Relaxed structures from a DFT study of the aqueous cleavage of the Si-Si bond of SiH2(OH)-SiH(SiH3)2 (a cluster model of silicon) by OH⁻; 3 further explicit waters

They can include metastable forms and fragments. Learned potentials proposed many of the starting structures.

The reactants' complex (17 H, 5 O and 4 Si atoms, charge -1, singlet), relaxed in B3LYP-D4 in a continuum of water:
26
pbc="F F F"
O -0.399 1.395 -0.427
Si -0.72 1.487 1.152
Si -0.267 -0.572 2.22
Si -0.986 -2.312 0.82
Si 2.022 -0.881 2.62
O -2.116 0.217 -2.049
O 0.009 3.542 -1.93
O 1.72 0.192 -1.432
O 0.053 -1.042 -3.322
H 0.866 3.383 -2.352
H -2.159 1.804 1.428
H 0.065 2.561 1.843
H -0.98 -0.685 3.529
H -2.369 -2.069 0.324
H -0.09 -2.414 -0.361
H -0.977 -3.628 1.516
H 2.767 -0.869 1.331
H 2.576 0.204 3.475
H 2.303 -2.18 3.291
H 0.936 0.644 -0.991
H -0.139 2.738 -1.35
H -1.497 0.664 -1.393
H 2.072 -0.414 -0.764
H -2.64 -0.403 -1.52
H -0.782 -0.675 -2.955
H 0.732 -0.687 -2.705

The products' complex (17 H, 5 O and 4 Si atoms, charge -1, singlet), relaxed in B3LYP-D4 in a continuum of water:
26
pbc="F F F"
O 1.209 -1.943 -1.223
Si 2.263 -0.663 -1.047
Si -1.713 0.964 -1.364
Si -1.768 2.409 0.482
Si -2.363 -1.183 -0.675
O 1.893 0.346 0.136
O 0.7 -3.132 1.229
O 0.726 -0.608 2.249
O 1.765 2.931 -0.309
H 1.019 -2.45 -0.397
H 3.629 -1.251 -0.851
H 2.247 -0.022 -2.396
H -2.693 1.45 -2.376
H -0.835 1.95 1.543
H -3.144 2.407 1.051
H -1.425 3.807 0.113
H -1.663 -1.575 0.572
H -2.105 -2.209 -1.719
H -3.825 -1.166 -0.394
H 0.681 -2.256 1.699
H -0.372 0.951 -1.999
H 1.479 -3.589 1.58
H 1.167 -0.2 1.428
H -0.168 -0.236 2.267
H 1.803 1.94 -0.127
H 1.493 3.327 0.531

An intermediate (17 H, 5 O and 4 Si atoms, charge -1, singlet), relaxed in B3LYP-D4 in a continuum of water:
26
pbc="F F F"
O -0.723 -2.288 0.277
Si -2.294 -1.969 -0.129
Si 1.354 -0.493 -1.491
Si 0.199 1.181 -2.677
Si 2.981 0.931 -0.56
O -2.961 -0.781 0.786
O -1.776 1.61 0.794
O 0.272 -1.59 2.757
O 0.354 1.128 2.413
H -0.022 -1.782 -0.258
H -3.083 -3.185 0.157
H -2.336 -1.612 -1.568
H 2.195 -0.991 -2.657
H -0.559 2.09 -1.754
H -0.852 0.628 -3.589
H 0.986 2.124 -3.538
H 4.094 0.184 0.107
H 3.672 1.91 -1.461
H 2.408 1.789 0.53
H -2.541 0.127 0.764
H -1.421 1.813 -0.088
H -0.975 1.466 1.364
H -0.363 -1.838 3.446
H -0.127 -1.911 1.913
H 1.163 1.313 1.909
H 0.354 0.147 2.552
